Relaxed structures: Pnma PtSi(011) on Im-3m K(110)

2 cells of PtSi(011) on 4 of K(110), with [1-11] along [1-13]; the film is strained by +4.0% and −1.8% in the plane and −1.0% along its normal. The learned potential PET-MAD placed the film on the substrate, for up to three pairs of terminations. DFT then relaxed up to 6 Å on each side of the interface, with the rest of the substrate held and the rest of the film rigid, and the same atoms of each slab alone.

The interface (16 K, 32 Pt and 32 Si atoms), relaxed in r2SCAN+rVV10:
80
Lattice="1.5311 8.6614 0 -9.1868 0 0 0 0 38.4" pbc="T T F"
K -7.654 2.164 7.095
K -3.061 2.164 7.095
K -4.592 6.495 7.095
K 0.001 6.495 7.095
K -4.593 0 10.839
K 0 0 10.839
K -6.125 4.331 10.839
K -1.531 4.331 10.839
K -4.658 6.425 14.389
K -7.501 2.002 14.628
K -2.972 2.184 14.724
K -0.053 6.38 14.755
K -1.191 0.36 18.599
K 0.493 3.678 18.614
K -5.081 4.682 18.587
K -3.291 8.004 18.59
Si -5.956 1.886 20.441
Si -2.608 3.401 20.409
Si -0.591 6.22 20.442
Si -6.423 7.727 20.414
Pt -8.22 1.295 21.388
Pt -3.64 1.388 21.355
Pt -2.862 5.629 21.384
Pt -7.466 5.718 21.358
Pt -5.048 3.849 21.721
Pt -0.467 3.969 21.694
Pt 0.312 8.178 21.726
Pt -4.291 8.298 21.686
Si -1.367 1.841 22.236
Si -7.338 3.405 22.235
Si -5.192 6.172 22.243
Si -1.977 7.737 22.232
Si -7.171 0.805 23.469
Si -3.986 2.412 23.467
Si -1.815 5.139 23.467
Si -7.813 6.742 23.47
Pt -0.228 0.334 24.338
Pt -4.057 4.664 24.337
Pt -4.895 0.364 24.36
Pt 0.464 4.695 24.362
Pt -1.693 2.819 24.516
Pt -6.37 2.922 24.508
Pt -5.521 7.149 24.523
Pt -1.012 7.254 24.506
Si -2.669 0.826 25.425
Si -8.593 2.391 25.401
Si -6.497 5.154 25.427
Si -3.233 6.722 25.401
Si -5.358 1.287 26.491
Si -3.27 4.092 26.491
Si 0.001 5.618 26.491
Si -7.098 8.422 26.491
Pt -5.5 3.559 27.337
Pt -0.141 7.89 27.337
Pt -1.007 3.628 27.374
Pt -4.834 7.958 27.374
Pt -7.785 1.81 27.612
Pt -3.159 1.777 27.614
Pt -6.987 6.107 27.614
Pt -2.426 6.141 27.612
Si -0.87 1.314 28.442
Si -4.697 5.645 28.442
Si -7.928 4.056 28.459
Si -2.57 8.386 28.459
Si -6.758 0.286 29.622
Si -4.629 3.012 29.608
Si -1.399 4.617 29.622
Si 0.73 7.343 29.608
Pt -2.297 2.502 30.311
Pt -6.94 2.589 30.296
Pt -6.124 6.833 30.311
Pt -1.581 6.919 30.296
Pt 0.095 0.763 30.547
Pt -3.733 5.094 30.547
Pt -4.496 0.757 30.566
Pt 0.863 5.088 30.566
Si -2.165 0.241 31.295
Si -0.109 3.036 31.334
Si -5.992 4.572 31.295
Si -3.937 7.367 31.334

The strained slab of Pnma PtSi(011) alone (32 Pt and 32 Si atoms), relaxed in r2SCAN+rVV10:
64
Lattice="1.5311 8.6614 0 -9.1868 0 0 0 0 24" pbc="T T F"
Si -5.876 1.898 6.537
Si -2.64 3.452 6.511
Si -0.517 6.229 6.537
Si -6.468 7.783 6.511
Pt -8.141 1.366 7.448
Pt -3.578 1.409 7.437
Pt -7.405 5.739 7.437
Pt -2.782 5.697 7.448
Pt -4.944 3.907 7.648
Pt -0.405 4.001 7.64
Pt 0.415 8.237 7.648
Pt -4.233 8.332 7.639
Si -1.288 1.879 8.292
Si -7.257 3.47 8.295
Si -5.115 6.21 8.292
Si -1.898 7.8 8.295
Si -7.125 0.807 9.503
Si -3.97 2.449 9.508
Si -1.766 5.138 9.503
Si -7.798 6.779 9.508
Pt -4.866 0.386 10.382
Pt -0.203 0.351 10.354
Pt -4.031 4.682 10.354
Pt 0.493 4.717 10.382
Pt -1.665 2.838 10.566
Pt -6.347 2.939 10.558
Pt -5.493 7.169 10.566
Pt -0.988 7.269 10.558
Si -8.573 2.407 11.438
Si -3.214 6.737 11.438
Si -2.638 0.839 11.462
Si -6.466 5.17 11.462
Si -5.33 1.3 12.524
Si -3.243 4.104 12.524
Si 0.029 5.63 12.524
Si -7.071 8.435 12.524
Pt -5.472 3.572 13.37
Pt -0.979 3.64 13.407
Pt -0.113 7.903 13.37
Pt -4.807 7.971 13.407
Pt -7.757 1.823 13.645
Pt -3.132 1.789 13.647
Pt -6.96 6.12 13.647
Pt -2.398 6.153 13.645
Si -0.842 1.327 14.474
Si -7.901 4.068 14.491
Si -4.67 5.657 14.474
Si -2.542 8.399 14.491
Si -4.601 3.024 15.641
Si 0.758 7.355 15.641
Si -6.73 0.299 15.655
Si -1.371 4.63 15.655
Pt -2.269 2.515 16.344
Pt -6.912 2.601 16.329
Pt -6.097 6.845 16.344
Pt -1.553 6.932 16.329
Pt -4.468 0.769 16.599
Pt 0.122 0.776 16.579
Pt -3.706 5.106 16.579
Pt 0.89 5.1 16.599
Si -2.137 0.253 17.328
Si -5.965 4.584 17.328
Si -0.082 3.049 17.366
Si -3.91 7.379 17.366
